Relaxed structures: amorphous SiO2/HfO2 with an oxide layer of 50% B and 50% Ge

Each slab has the added oxide between SiO2 below and HfO2 above. Learned potentials melted, quenched and relaxed it. DFT then relaxed only its middle, for up to 12 steps.

A slab (B4Ge4Hf24O110Si24), relaxed in r2SCAN:
166
Lattice="10.5 0 0 0 10.5 0 0 0 29" pbc="T T F"
O 3.003 5.303 5.249
O 2.218 7.992 5.282
O 0.328 6.162 5.482
O 0.389 10.054 5.519
O 3.007 0.001 5.812
O 3.948 2.685 5.803
Si 1.937 6.441 5.787
O 8.006 0.011 5.94
O 5.602 4.932 6.029
O 9.13 8.247 6.008
Si 1.809 9.397 6.044
Si 4.059 4.326 6.095
O 8.254 5.712 6.247
Si 9.46 9.825 6.303
Si 9.542 6.713 6.36
Si 3.913 1.186 6.521
O 5.473 0.71 6.677
Si 6.841 5.403 7.026
Si 6.946 0.243 7.183
O 2.064 6.485 7.412
O 3.537 4.511 7.576
O 1.465 8.93 7.607
O 6.519 6.773 7.85
O 9.767 10.467 7.793
O 10.076 6.903 7.887
O 3.166 1.264 7.967
O 7.665 1.368 8.134
O 7.048 4.171 8.082
O 6.835 9.361 8.053
Si 1.074 7.456 8.247
Si 9.141 1.09 8.809
Si 6.793 7.977 8.909
O 10.055 2.446 9.045
Si 3.433 4.502 9.154
O 2.098 3.545 9.328
Si 3.184 0.942 9.598
Si 6.534 3.921 9.644
O 5.348 7.87 9.637
O 4.966 4.306 9.66
Si 0.566 3.436 9.84
O 1.405 7.649 9.798
O 3.183 5.88 9.903
O 4.042 10.097 9.853
O 0.054 4.96 9.994
O 7.967 7.871 9.953
O 8.974 0.349 10.221
O 1.751 0.747 10.388
O 3.866 2.129 10.476
O 6.411 2.49 10.469
O 7.494 4.741 10.672
Si 4.636 8.839 10.677
Si 2.43 6.922 10.828
O 0.541 2.846 11.339
O 9.927 7.157 11.319
O 3.447 8.024 11.442
Si 5.115 2.341 11.485
Si 0.064 5.704 11.451
Si 8.436 7.677 11.483
O 5.881 9.226 11.649
Si 8.966 0.093 11.8
Si 1.113 1.406 11.753
O 1.588 6.049 11.924
Si 7.951 5.022 12.229
O 8.613 9.08 12.225
O 10.42 0.493 12.368
O 7.668 0.819 12.438
O 5.135 0.999 12.374
O 9.57 4.876 12.412
O 7.582 6.619 12.367
Si 6.298 10.437 12.629
O 4.953 3.469 12.67
O 2.111 1.757 12.958
O 7.408 4.061 13.379
O 6.316 9.797 14.106
Ge 5.951 3.525 14.164
O 3.327 0.156 14.508
Ge 2.33 1.597 14.655
O 6.17 1.983 15.02
O 3.037 3.14 15.155
O 5.577 4.62 15.43
O 3.061 7.781 15.375
Ge 6.483 0.342 15.486
B 2.447 4.29 15.706
Ge 3.572 9.395 15.668
O 1.068 1.017 15.77
O 9.578 2.313 15.827
O 3.212 5.45 15.857
O 1.205 4.244 16.218
O 8.368 4.374 16.301
B 10.444 1.447 16.41
O 5.125 10.054 16.396
O 7.88 10.437 16.421
B 9.257 3.428 16.543
B 2.986 6.832 16.5
O 2.781 9.815 17.139
Hf 4.955 5.156 17.219
O 1.872 6.81 17.442
O 4.117 7.053 17.445
O 10.254 0.963 17.735
O 9.845 3.526 17.856
O 6.619 6.36 17.911
O 6.255 3.89 18.111
Hf 1.083 4.974 18.085
O 6.244 1.229 18.171
O 9.826 6.08 18.172
O 2.964 1.532 18.32
O 3.176 4.484 18.315
Hf 8.065 4.925 18.26
Hf 4.477 0.09 18.426
Hf 7.712 10.325 18.408
Hf 1.46 10.456 18.498
O 6.014 9.288 18.938
O 0.68 8.777 19.048
O 8.371 8.584 19.158
Hf 2.939 7.394 19.306
O 3.227 9.337 19.462
Hf 9.938 2.368 19.634
Hf 9.931 7.407 19.644
Hf 6.508 7.46 19.591
Hf 6.301 2.615 19.711
O 1.084 3.612 19.69
Hf 3.074 2.926 19.769
O 8.212 3.531 19.788
O 8.327 0.957 19.977
O 1.278 6.317 20.016
O 4.685 6.651 20.038
O 1.01 1.011 20.14
O 8.117 6.231 20.118
O 4.702 1.158 20.169
O 4.78 3.728 20.247
O 2.937 2.237 21.774
O 6.434 2.237 21.77
O 9.935 2.239 21.771
O 2.937 7.484 21.758
O 6.44 7.488 21.757
O 9.944 7.485 21.755
O 6.438 4.958 21.95
O 2.94 4.955 21.957
O 9.939 4.957 21.955
O 2.938 10.21 21.962
O 6.437 10.211 21.965
O 9.94 10.211 21.959
Hf 1.19 6.072 22.238
Hf 4.689 6.074 22.236
Hf 8.189 6.075 22.235
Hf 1.189 0.826 22.253
Hf 4.688 0.827 22.258
Hf 8.189 0.827 22.254
Hf 2.938 8.733 23.345
Hf 6.439 8.736 23.347
Hf 9.94 8.734 23.343
Hf 2.939 3.49 23.356
Hf 6.438 3.493 23.351
Hf 9.937 3.491 23.353
O 1.184 2.192 23.728
O 4.69 2.195 23.731
O 8.186 2.197 23.727
O 1.188 7.436 23.713
O 4.692 7.442 23.709
O 8.191 7.442 23.709
O 1.189 4.635 23.771
O 4.69 4.639 23.771
O 8.186 4.641 23.77
O 1.188 9.879 23.775
O 4.685 9.882 23.78
O 8.192 9.883 23.775

A slab (B4Ge4Hf24O110Si24), relaxed in r2SCAN:
166
Lattice="10.5 0 0 0 10.5 0 0 0 29" pbc="T T F"
O 5.545 3.432 5.42
O 0.218 3.483 5.415
O 7.656 1.917 5.489
O 2.867 2.865 5.454
O 0.972 0.906 5.552
O 0.403 8.743 5.609
O 8.999 10.304 5.608
O 10.279 6.094 5.726
O 8.203 4.44 5.825
Si 1.363 2.436 5.942
Si 7.058 3.302 6.037
O 2.228 7.192 6.138
Si 0.024 10.211 6.13
Si 9.795 4.607 6.176
Si 4.264 2.882 6.3
Si 0.621 7.326 6.349
O 6.435 10.212 6.349
Si 7.805 0.562 6.354
O 4.045 9.175 6.599
O 4.459 1.349 6.828
Si 3.308 7.849 7.147
Si 5.028 10.358 7.132
O 4.31 6.599 7.437
O 1.403 2.57 7.564
O 6.815 3.069 7.608
O 4.238 3.925 7.557
O 10.083 4.404 7.787
O 0.079 10.281 7.768
O 8.265 0.832 7.899
O 0.199 7.421 7.933
O 2.075 5.135 7.969
Si 3.682 5.298 8.191
Si 1.043 3.939 8.364
O 2.537 8.238 8.536
O 5.268 10.115 8.711
Si 9.358 0.05 8.82
Si 6.973 3.44 9.161
Si 1.125 7.83 9.214
O 8.717 9.152 9.28
O 6.824 5.026 9.5
O 8.452 3.096 9.683
O 3.967 5.603 9.75
O 5.826 2.6 9.935
O 0.645 3.442 9.879
O 9.894 1.019 9.991
O 0.751 9.107 10.155
O 1.173 6.596 10.303
Si 5.3 9.606 10.251
Si 9.818 2.6 10.361
O 4.386 8.276 10.423
O 8.168 6.984 10.713
Si 8.203 8.599 10.71
Si 7.131 5.754 10.928
Si 4.321 6.715 10.895
O 6.737 9.208 10.874
O 4.886 0.391 11.132
Si 5.442 1.905 11.35
O 5.749 6.339 11.519
Si 0.358 9.269 11.731
O 9.236 9.155 11.835
Si 1.566 6.616 11.901
O 9.602 2.738 11.97
O 7.709 4.735 12.024
O 3.175 6.584 12.021
O 4.237 2.622 12.127
O 6.836 1.927 12.229
O 0.913 0.178 12.296
O 0.998 8.002 12.517
Ge 8.029 3.142 12.648
O 0.973 5.346 12.721
O 1.568 2.775 13.273
Si 1.155 1.178 13.547
Si 1.289 4.299 13.905
Hf 3.818 2.568 14.043
O 2.576 0.783 14.233
O 5.435 3.664 14.303
O 8.223 0.047 14.422
O 10.263 1.285 14.355
O 8.165 3.289 14.378
O 2.829 4.511 14.482
B 9.552 0.14 14.667
O 4.952 0.859 14.681
O 0.287 4.324 15.145
O 10.333 9.63 15.137
O 3.047 8.713 15.18
Ge 6.765 3.748 15.359
Ge 3.769 10.277 15.52
Hf 6.788 0.397 15.683
B 3.205 4.402 15.909
O 3.433 3.089 16.23
O 6.948 5.243 16.157
O 1.168 7.605 16.168
B 2.408 8.206 16.287
O 6.66 2.305 16.446
O 3.311 5.496 16.618
Ge 10.344 8.684 16.598
O 5.31 9.722 16.566
O 2.824 0.502 16.784
O 8.739 8.231 17.038
Hf 10.346 4.202 17.082
O 8.019 0.318 17.207
O 2.94 8.368 17.56
O 9.052 2.735 17.837
O 1.205 2.807 17.848
O 9.065 5.624 17.846
O 5.102 6.806 17.883
O 1.21 5.356 18.035
Hf 6.965 6.067 17.958
O 0.259 9.508 18.125
Hf 3.019 1.775 18.178
Hf 7.259 1.817 18.454
Hf 3.175 6.283 18.493
O 5.024 2.422 18.614
Hf 5.18 8.977 18.617
O 6.411 4.277 18.826
Hf 8.456 9.35 18.81
O 6.963 8.002 18.865
B 5.128 3.76 18.954
O 6.582 0.022 19.094
O 3.794 10.493 19.22
Hf 10.466 2.195 19.34
O 3.994 4.449 19.364
Hf 10.416 6.13 19.384
Hf 2.014 9.325 19.408
O 1.573 0.92 19.489
O 1.548 7.337 19.519
O 9.014 0.8 19.688
O 9.93 4.138 19.823
O 9.321 7.755 19.808
O 3.882 7.902 19.789
O 0.163 2.431 21.408
O 5.412 2.43 21.407
O 0.164 5.932 21.41
O 5.414 5.932 21.409
O 0.164 9.431 21.408
O 5.414 9.431 21.409
O 2.885 2.429 21.603
O 8.136 2.429 21.602
O 2.885 5.927 21.604
O 8.136 5.928 21.604
O 2.886 9.427 21.604
O 8.135 9.428 21.604
Hf 3.998 0.678 21.891
Hf 9.249 0.678 21.891
Hf 3.999 4.178 21.892
Hf 9.251 4.178 21.892
Hf 4 7.678 21.893
Hf 9.25 7.679 21.892
Hf 1.413 2.427 22.992
Hf 6.662 2.427 22.992
Hf 1.413 5.926 22.994
Hf 6.664 5.926 22.994
Hf 1.414 9.425 22.994
Hf 6.663 9.426 22.992
O 0.118 0.68 23.365
O 2.559 0.676 23.414
O 5.367 0.682 23.365
O 7.809 0.676 23.415
O 0.117 4.18 23.366
O 2.559 4.177 23.418
O 5.368 4.181 23.364
O 7.809 4.176 23.416
O 0.117 7.682 23.368
O 2.558 7.674 23.416
O 5.367 7.681 23.367
O 7.808 7.676 23.416

A slab (B4Ge4Hf24O110Si24), relaxed in r2SCAN:
166
Lattice="10.5 0 0 0 10.5 0 0 0 29" pbc="T T F"
O 1.528 5.65 5.369
O 10.086 7.745 5.468
O 4.692 8.739 5.509
O 2.846 0.21 5.617
O 0.362 1.265 5.644
O 2.357 2.89 5.57
O 7.409 8.107 5.556
O 3.949 4.829 5.993
Si 0.961 7.053 6.05
O 2.122 8.178 5.988
O 8.904 10.155 6.037
Si 1.901 1.433 6.132
Si 2.369 4.428 6.123
Si 8.849 8.543 6.189
Si 3.306 9.261 6.216
O 8.444 2.309 6.269
O 6.804 4.389 6.282
Si 5.981 8.136 6.32
Si 9.491 1.085 6.489
Si 5.364 5.053 6.763
O 5.612 6.641 6.803
Si 8.04 3.655 7.093
O 9.398 4.539 7.344
O 1.598 4.3 7.579
O 0.579 6.617 7.567
O 6.166 9.104 7.627
O 1.927 1.31 7.765
O 8.875 8.168 7.763
O 3.611 9.394 7.815
O 9.86 1.13 8.076
Si 0.256 5.11 8.082
O 5.057 4.369 8.194
O 7.438 3.297 8.57
Si 4.966 9.235 8.706
Si 0.757 1.27 8.881
Si 9.734 8.962 9.105
O 0.55 10.011 9.175
Si 6.08 3.767 9.317
O 5.294 0.009 9.61
O 0.269 5.214 9.693
O 4.663 8.027 9.768
O 2.196 7.122 9.906
O 5.334 2.53 9.972
O 10.136 7.691 10.009
O 0.811 2.291 10.09
O 8.605 9.648 10.081
Si 0.737 6.619 10.413
O 3.089 1.209 10.48
Si 4.709 1.18 10.519
O 6.474 4.777 10.524
Si 3.51 7.488 10.776
O 2.897 3.775 10.929
Si 2.122 2.368 11.066
O 3.993 6.125 11.488
Si 8.722 9.524 11.694
O 0.818 6.476 12.016
O 3.126 8.533 11.984
O 5.087 1.021 12.075
Si 3.569 4.694 12.096
Si 6.448 4.698 12.152
O 8.206 8.069 12.243
O 7.752 0.177 12.313
O 10.243 9.741 12.26
O 1.681 2.096 12.569
O 4.993 4.079 12.602
O 7.734 3.868 12.667
O 5.73 8.76 12.65
O 6.498 6.179 12.787
O 10.072 4.487 12.89
Ge 6.146 10.466 12.906
B 9.039 3.584 12.965
Si 6.891 7.69 13.09
O 2.395 4.804 13.204
Si 0.861 5.415 13.25
O 9.358 2.306 13.336
Ge 3.086 8.588 13.722
Ge 0.512 2.036 13.854
Si 0.084 9.577 13.852
O 1.345 8.538 14.15
O 3.736 10.101 14.297
O 0.638 0.449 14.485
O 9.207 9.167 14.541
O 5.995 0.274 14.623
O 0.74 6.027 14.709
O 6.894 7.822 14.733
O 3.61 7.354 14.882
O 0.897 3.21 15.065
B 4.761 10.48 15.143
O 5.653 4.882 15.565
Hf 5.477 6.752 15.972
Hf 1.548 7.133 16.119
Hf 8.378 8.598 16.225
B 1.439 3.012 16.32
O 4.568 0.099 16.485
O 5.964 2.644 16.459
B 5.426 3.884 16.503
O 10.174 7.71 16.558
O 1.9 1.809 16.715
O 1.895 8.988 16.89
O 1.431 4.135 17.124
O 7.194 7.011 17.055
O 7.057 9.812 17.284
O 9.685 10.065 17.272
O 4.561 4.242 17.52
O 4.363 7.112 17.56
Hf 2.808 0.279 17.66
Hf 6.027 1.19 17.81
O 7.803 4.542 17.995
O 8.164 1.504 18.245
O 1.24 6.69 18.191
Hf 0.375 8.712 18.338
Ge 9.97 1.01 18.416
O 4.052 1.687 18.517
O 1.096 0.225 18.726
O 10.227 2.746 18.86
Hf 0.888 4.783 18.876
Hf 7.647 6.298 18.939
O 8.989 7.928 18.862
O 3.286 9.324 19.154
Hf 7.685 9.556 19.196
O 6.247 2.733 19.305
Hf 4.453 3.557 19.324
Hf 8.193 3.265 19.351
Hf 4.429 7.766 19.401
O 6.361 8.001 19.455
O 6.12 0.124 19.7
O 2.684 4.748 19.721
O 9.488 5.174 19.717
O 5.938 5.37 19.761
O 9.475 10.395 19.782
O 0.847 1.504 21.342
O 4.347 1.502 21.344
O 7.85 1.505 21.343
O 0.85 6.752 21.341
O 4.348 6.753 21.339
O 7.848 6.755 21.341
O 0.852 4.226 21.538
O 4.35 4.226 21.538
O 7.85 4.228 21.537
O 0.854 9.477 21.539
O 4.351 9.476 21.539
O 7.85 9.478 21.538
Hf 2.603 0.091 21.829
Hf 6.1 0.092 21.828
Hf 9.602 0.091 21.826
Hf 2.601 5.341 21.825
Hf 6.1 5.341 21.825
Hf 9.601 5.341 21.824
Hf 0.851 2.754 22.926
Hf 4.351 2.756 22.928
Hf 7.851 2.756 22.926
Hf 0.852 8.005 22.925
Hf 4.35 8.003 22.926
Hf 7.849 8.005 22.925
O 2.598 1.463 23.298
O 6.1 1.463 23.298
O 9.601 1.459 23.298
O 9.601 3.9 23.349
O 2.603 6.712 23.295
O 6.099 6.712 23.296
O 9.599 6.709 23.296
O 9.601 9.149 23.349
O 2.601 3.904 23.355
O 6.101 3.903 23.352
O 2.601 9.153 23.357
O 6.1 9.152 23.354

A slab (B4Ge4Hf24O110Si24), relaxed in r2SCAN:
166
Lattice="10.5 0 0 0 10.5 0 0 0 29" pbc="T T F"
O 2.196 9.582 5.23
O 3.457 1.497 5.369
O 4.907 9.695 5.388
O 2.229 6.995 5.515
O 3.56 4.339 5.612
O 10.252 8.343 5.745
Si 3.481 10.419 5.8
Si 1.383 8.343 5.949
O 7.583 8.795 6
Si 3.714 2.834 6.299
Si 2.72 5.62 6.279
O 10.402 2.577 6.51
Si 6.082 9.27 6.465
O 9.355 0.16 6.585
O 1.267 4.969 6.599
Si 9.071 9.065 6.656
O 5.261 2.635 6.819
O 6.335 0.138 7.28
Si 0.986 3.529 7.273
O 5.471 8.047 7.329
Si 9.438 1.567 7.366
O 2.467 2.821 7.396
O 3.37 10.364 7.44
O 7.912 2.169 7.518
O 3.667 6.087 7.525
Si 6.341 1.71 7.635
O 1.453 8.596 7.555
O 9.073 8.654 8.245
Si 4.519 7.212 8.337
Si 2.511 9.425 8.458
O 0.241 3.894 8.647
O 10.253 1.353 8.76
O 9.43 6.233 8.985
O 3.45 8.221 9.048
O 5.649 1.869 9.087
O 5.511 6.436 9.345
Si 9.126 7.708 9.544
O 1.649 10.31 9.566
Si 10.123 4.926 9.693
Si 0.68 1.079 10.08
O 7.689 7.69 10.327
O 9.15 3.896 10.46
O 10.415 8.044 10.509
O 7.649 1.605 10.567
Si 6.047 1.762 10.626
O 0.748 5.547 10.682
Si 6.378 6.768 10.681
O 1.805 1.951 10.939
O 9.991 1.403 11.246
Si 8.788 2.522 11.242
O 5.375 0.454 11.293
Si 0.934 7.028 11.329
O 6.915 5.423 11.397
O 2.516 7.346 11.374
O 5.681 3.098 11.473
O 5.298 7.525 11.614
Si 6.679 4.088 12.311
Si 3.823 7.725 12.276
O 3.717 9.308 12.544
Si 4.544 0.18 12.647
Si 1.953 1.647 12.551
O 8.052 3.21 12.55
O 1.191 0.235 12.887
O 3.513 1.41 12.867
O 0.432 7.001 12.854
O 9.543 8.864 13.429
O 1.456 2.767 13.63
O 3.809 6.816 13.614
B 9.965 7.555 13.624
O 5.995 4.551 13.688
O 5.556 0.156 13.916
Ge 10.349 10.318 13.906
O 9.433 1.244 14.3
O 9.46 6.75 14.59
Hf 4.588 5.413 14.72
Si 1.838 3.262 15.136
O 3.231 4.054 15.107
B 8.624 1.149 15.432
O 3.332 10.124 15.383
O 7.79 0.045 15.452
O 7.645 7.952 15.483
O 0.528 9.843 15.478
Ge 4.968 0.228 15.556
B 8.719 7.118 15.682
O 0.69 4.222 15.759
Ge 1.891 0.132 16.174
O 1.913 1.949 16.204
O 5.197 1.758 16.282
O 5.363 6.261 16.27
Si 7.33 9.287 16.299
O 8.638 1.992 16.451
O 5.714 9.395 16.52
O 9.077 6.689 16.897
B 0.341 4.604 17.015
O 0.824 5.685 17.702
O 7.994 9.222 17.791
O 10.116 3.811 17.883
O 1.928 10.336 17.881
O 3.401 6.037 18.043
Hf 5.101 7.161 17.991
Hf 5.394 2.512 18.143
O 3.516 3.433 18.106
O 7.058 3.794 18.141
O 3.543 8.458 18.156
O 0.117 1.39 18.418
Hf 8.732 2.223 18.444
O 0.011 8.347 18.357
Hf 1.841 7.306 18.522
Ge 8.835 7.546 18.483
O 6.827 1.168 18.641
Hf 2.106 1.95 18.603
O 7.084 6.947 18.596
O 4.057 1.078 18.814
Hf 3.555 4.773 19.634
O 9.084 6.066 19.579
Hf 3.488 9.875 19.625
Hf 0.173 10.147 19.588
Hf 0.118 4.795 19.67
Hf 7.127 5.078 19.653
O 5.237 5.953 19.699
Hf 7.242 9.993 19.659
O 8.887 0.67 19.905
O 1.761 3.418 20.027
O 1.788 6.008 20.048
O 5.395 9.045 19.967
O 5.292 3.452 20.096
O 8.859 3.541 20.114
O 8.752 8.628 20.09
O 1.831 8.665 20.111
O 1.873 0.697 20.178
O 0.085 9.867 21.746
O 3.581 9.866 21.745
O 7.083 9.867 21.747
O 0.085 4.619 21.764
O 3.584 4.617 21.765
O 7.086 4.619 21.764
O 0.085 7.34 21.947
O 3.586 7.341 21.948
O 7.085 7.34 21.947
O 0.086 2.096 21.954
O 3.589 2.093 21.954
O 7.088 2.095 21.956
Hf 1.838 3.21 22.25
Hf 8.836 3.211 22.25
Hf 1.836 8.458 22.23
Hf 5.336 8.458 22.23
Hf 8.836 8.456 22.23
Hf 5.337 3.209 22.251
Hf 0.087 0.621 23.333
Hf 3.587 0.619 23.333
Hf 7.088 0.621 23.334
Hf 0.085 5.877 23.343
Hf 3.585 5.878 23.344
Hf 7.085 5.877 23.345
O 1.834 4.585 23.719
O 5.335 4.586 23.718
O 8.834 4.585 23.719
O 1.837 9.832 23.698
O 5.334 9.832 23.697
O 8.839 9.83 23.698
O 1.837 1.771 23.77
O 5.339 1.77 23.772
O 8.837 1.77 23.772
O 1.835 7.027 23.763
O 5.335 7.028 23.765
O 8.835 7.027 23.765

A slab (B4Ge4Hf24O110Si24), relaxed in r2SCAN:
166
Lattice="10.5 0 0 0 10.5 0 0 0 29" pbc="T T F"
O 2.8 1.732 5.14
O 3.78 4.45 5.233
O 2.109 9.531 5.373
O 5.702 6.305 5.488
O 2.849 6.98 5.565
Si 3.501 2.99 5.922
Si 4.111 5.93 5.884
O 8.087 7.658 5.959
Si 2.239 0.499 6.071
Si 1.842 8.138 6.214
O 0.204 7.961 6.271
O 4.866 2.257 6.412
O 8.111 5.045 6.361
Si 7.133 6.383 6.361
O 0.777 1.049 6.498
O 9.102 10.183 6.476
Si 9.228 8.556 6.728
O 8.94 2.442 6.785
Si 9.775 1.052 7.085
O 2.535 3.349 7.187
O 3.264 0.193 7.352
Si 8.142 3.76 7.386
O 4.159 5.885 7.508
O 6.579 3.515 7.664
O 2.259 8.384 7.783
Si 5.511 2.351 7.887
O 6.653 6.576 7.903
O 4.837 8.443 7.917
Si 3.508 9.333 8.246
O 8.918 8.432 8.319
Si 5.133 6.892 8.351
O 6.283 1.079 8.533
O 9.939 0.973 8.705
Si 2.794 3.078 8.756
O 8.663 4.085 8.897
O 4.367 2.756 8.956
O 1.877 1.833 9.299
O 2.004 4.264 9.608
O 0.584 7.409 9.703
Si 9.487 7.747 9.682
Si 0.569 1.06 9.851
O 5.492 6.792 9.901
O 3.564 9.587 9.856
O 8.738 6.38 9.983
Si 6.524 0.917 10.18
Si 8.662 4.829 10.295
O 3.121 6.54 10.286
O 1.176 10.171 10.365
O 6.779 9.867 10.548
O 7.792 1.783 10.778
Si 1.683 7.039 10.84
O 10 4.185 10.932
O 9.103 8.69 10.923
O 5.249 1.477 11.03
Si 1.099 4.362 10.985
Si 4.533 6.394 11.105
Si 2.513 9.673 11.106
O 10.311 1.535 11.193
O 7.374 4.658 11.23
O 5.007 4.909 11.592
O 1.206 5.797 11.729
Si 7.79 9.239 11.676
B 6.219 4.306 11.838
O 1.993 8.303 11.773
Si 8.893 1.424 11.942
O 1.705 3.27 11.949
O 4.563 7.425 12.3
O 3.115 10.481 12.389
Si 5.137 2.087 12.534
O 8.421 10.479 12.531
O 7.06 8.186 12.629
O 6.246 3.235 12.704
O 3.72 2.711 12.944
B 2.382 2.74 12.956
O 9.099 2.243 13.348
O 5.305 0.838 13.565
Ge 5.658 7.795 13.664
Si 3.999 10.388 13.776
O 1.626 2.203 13.969
O 4.496 8.987 14.297
B 1.72 1.034 14.635
O 5.426 6.346 14.608
Ge 9.643 1.509 14.842
O 0.551 0.425 14.964
O 2.97 0.49 14.964
O 6.884 8.248 15.252
O 8.392 0.674 15.696
O 7.349 4.874 15.7
O 10.087 2.954 15.837
O 1.725 4.333 16.039
O 4.282 3.169 16.137
Hf 6.4 6.528 16.31
O 5.36 0.258 16.414
Hf 7.069 9.875 16.444
Ge 3.373 4.534 16.642
B 0.879 3.355 16.718
Hf 8.548 3.983 16.899
Hf 3.945 1.395 17.021
O 1.576 2.12 17.149
O 4.383 6.011 17.145
O 0.082 4.028 17.816
O 6.886 8.211 17.755
O 8.05 5.764 17.851
O 7.601 2.833 18.108
O 2.948 10.481 18.211
O 7.289 0.115 18.395
O 3.03 4.407 18.383
O 0.034 9.656 18.446
Hf 1.068 0.826 18.731
O 4.586 2.069 18.809
O 0.133 6.585 19.003
Ge 8.949 6.229 19.233
Hf 3.685 6.241 19.262
O 9.864 1.944 19.416
O 4.939 7.829 19.491
Hf 7.921 1.554 19.573
O 2.326 7.747 19.6
Hf 6.956 8.983 19.662
Hf 0.372 3.86 19.821
Hf 3.596 9.372 19.823
Hf 0.318 8.413 19.888
O 1.812 2.368 19.953
Hf 3.621 3.291 19.955
O 8.598 7.731 20.049
O 9.025 4.809 20.294
O 4.857 4.984 20.275
O 1.97 4.976 20.424
O 1.696 10.124 20.402
O 5.378 10.212 20.372
O 8.541 10.289 20.442
O 0.054 3.664 22.01
O 3.554 3.663 22.006
O 7.054 3.662 22.008
O 0.053 8.913 22.006
O 3.555 8.911 22.007
O 7.054 8.912 22.008
O 0.054 0.94 22.204
O 3.554 0.939 22.203
O 7.055 0.94 22.204
O 0.056 6.191 22.201
O 3.554 6.19 22.205
O 7.056 6.189 22.204
Hf 1.804 5.077 22.492
Hf 5.304 5.077 22.492
Hf 8.805 5.076 22.492
Hf 1.803 10.327 22.489
Hf 5.304 10.326 22.491
Hf 8.803 10.328 22.491
Hf 0.055 2.413 23.592
Hf 3.555 2.413 23.59
Hf 7.054 2.414 23.592
Hf 0.055 7.662 23.59
Hf 3.555 7.663 23.591
Hf 7.056 7.662 23.591
O 1.803 1.266 24.015
O 5.304 1.267 24.016
O 8.805 1.268 24.017
O 1.807 3.707 23.964
O 5.3 3.707 23.965
O 8.801 3.709 23.966
O 1.803 6.516 24.017
O 5.305 6.517 24.016
O 8.807 6.516 24.017
O 1.803 8.957 23.962
O 5.304 8.957 23.965
O 8.803 8.957 23.964
